Relaxed structures: Pnma Sr2Si(100) on Pmc21 AlInN2(010) [wurtzite (10-10)]

1 cell of Sr2Si(100) on 3 of AlInN2(010), with [010] along [001]; the film is strained by +4.8% and +3.2% in the plane and −3.0% along its normal. The learned potential PET-MAD placed the film on the substrate, for up to three pairs of terminations. DFT then relaxed up to 6 Å on each side of the interface, with the rest of the substrate held and the rest of the film rigid, and the same atoms of each slab alone.

The interface (24 Al, 24 In, 48 N, 12 Si and 24 Sr atoms), relaxed in r2SCAN+rVV10:
132
Lattice="0 5.3682 0 -9.8641 0 0 0 0 60.48" pbc="T T F"
N -6.577 3.134 7.598
N -3.288 3.134 7.598
N 0 3.134 7.598
In -6.578 5.17 7.756
In -3.29 5.17 7.756
In -0.002 5.17 7.756
Al -8.22 2.661 8.381
Al -4.932 2.661 8.381
Al -1.644 2.661 8.381
N -8.222 0.783 8.62
N -4.934 0.783 8.62
N -1.646 0.783 8.62
N -8.221 3.475 10.146
N -4.933 3.475 10.146
N -1.645 3.475 10.146
Al -8.22 5.346 10.361
Al -4.932 5.346 10.361
Al -1.644 5.346 10.361
N -6.577 0.509 11.176
N -3.289 0.509 11.176
N -0.001 0.509 11.176
In -6.577 2.694 11.24
In -3.289 2.694 11.24
In -0.001 2.694 11.24
In -6.576 5.364 13.271
In -3.288 5.364 13.271
In 0 5.364 13.271
N -6.576 3.183 13.351
N -3.288 3.183 13.351
N 0 3.183 13.351
Al -8.22 2.673 14.214
Al -4.932 2.673 14.214
Al -1.644 2.673 14.214
N -8.22 0.796 14.367
N -4.932 0.796 14.367
N -1.644 0.796 14.367
N -8.22 3.481 15.91
N -4.932 3.481 15.91
N -1.644 3.481 15.91
Al -8.22 5.357 16.063
Al -4.932 5.357 16.063
Al -1.644 5.357 16.063
N -6.576 0.499 16.926
N -3.288 0.499 16.926
N 0 0.499 16.926
In -6.576 2.68 17.006
In -3.288 2.68 17.006
In 0 2.68 17.006
In -6.576 5.364 19.033
In -3.288 5.364 19.033
In 0 5.364 19.033
N -6.576 3.183 19.113
N -3.288 3.183 19.113
N 0 3.183 19.113
Al -8.22 2.673 19.976
Al -4.932 2.673 19.976
Al -1.644 2.673 19.976
N -8.22 0.796 20.129
N -4.932 0.796 20.129
N -1.644 0.796 20.129
N -8.22 3.481 21.672
N -4.932 3.481 21.672
N -1.644 3.481 21.672
Al -8.22 5.357 21.825
Al -4.932 5.357 21.825
Al -1.644 5.357 21.825
N -6.576 0.499 22.688
N -3.288 0.499 22.688
N 0 0.499 22.688
In -6.576 2.68 22.768
In -3.288 2.68 22.768
In 0 2.68 22.768
In -6.566 5.351 24.756
In -3.273 5.361 24.803
In -0.02 5.365 24.799
N -9.854 3.184 24.882
N -6.575 3.184 24.877
N -3.296 3.177 24.886
Al -4.953 2.656 25.75
Al -1.636 2.662 25.725
N -8.202 0.79 25.813
N -4.942 0.78 25.85
Al -8.205 2.666 25.757
N -1.649 0.788 25.916
N -1.636 3.481 27.432
N -4.968 3.442 27.486
N -8.186 3.456 27.486
Al -4.987 5.343 27.535
Al -8.167 5.36 27.485
Al -1.635 5.361 27.67
N -9.797 0.492 28.403
In -3.268 2.579 28.416
N -6.58 0.427 28.49
N -3.348 0.464 28.455
In -0.013 2.629 28.529
In -6.578 2.618 28.75
Sr -8.412 5.274 30.366
Sr -4.626 0.012 30.557
Si -6.648 2.666 31.55
Si -1.66 4.88 31.989
Sr -0.035 2.364 32.508
Sr -3.805 2.613 33.35
Sr -7.206 5.102 33.88
Sr -1.37 5.077 35.033
Si -9.437 2.393 35.734
Si -4.503 5.074 35.691
Sr -6.258 2.375 36.462
Sr -2.264 2.38 37.557
Sr -8.671 5.054 37.798
Sr -4.677 5.06 38.89
Si -1.494 5.048 39.618
Si -6.424 2.357 39.657
Sr -9.607 2.38 40.386
Sr -3.736 2.371 41.478
Sr -7.195 5.063 41.719
Sr -1.322 5.059 42.816
Si -4.503 5.074 43.541
Si -9.437 2.393 43.583
Sr -6.258 2.375 44.311
Sr -2.264 2.38 45.407
Sr -8.671 5.054 45.648
Sr -4.677 5.06 46.739
Si -6.424 2.357 47.507
Si -1.494 5.048 47.468
Sr -9.623 2.364 48.179
Sr -3.736 2.37 49.35
Sr -7.187 5.044 49.594
Sr -1.141 5.053 50.647
Si -9.561 2.37 51.329
Si -4.408 5.051 51.599
Sr -6.596 2.364 52.243
Sr -2.556 2.364 52.918

The strained slab of Pnma Sr2Si(100) alone (12 Si and 24 Sr atoms), relaxed in r2SCAN+rVV10:
36
Lattice="0 5.3682 0 -9.8641 0 0 0 0 35.84" pbc="T T F"
Sr -8.397 5.041 6.579
Sr -4.36 5.04 7.208
Si -6.55 2.357 7.9
Si -1.392 5.041 8.203
Sr -9.812 2.357 8.85
Sr -3.778 2.355 9.877
Sr -7.227 5.034 10.168
Sr -1.349 5.042 11.328
Si -4.531 5.045 12.013
Si -9.465 2.364 12.056
Sr -6.286 2.346 12.784
Sr -2.292 2.351 13.879
Sr -8.699 5.025 14.12
Sr -4.705 5.032 15.212
Si -1.522 5.019 15.941
Si -6.452 2.328 15.979
Sr -9.635 2.351 16.708
Sr -3.765 2.342 17.8
Sr -7.224 5.034 18.041
Sr -1.351 5.03 19.138
Si -9.465 2.364 19.905
Si -4.531 5.045 19.863
Sr -6.286 2.346 20.634
Sr -2.292 2.351 21.729
Sr -8.699 5.025 21.97
Sr -4.705 5.032 23.061
Si -6.452 2.328 23.829
Si -1.522 5.019 23.79
Sr -9.652 2.335 24.501
Sr -3.764 2.341 25.672
Sr -7.215 5.015 25.917
Sr -1.169 5.024 26.969
Si -9.59 2.341 27.651
Si -4.436 5.022 27.921
Sr -6.625 2.336 28.565
Sr -2.584 2.335 29.24
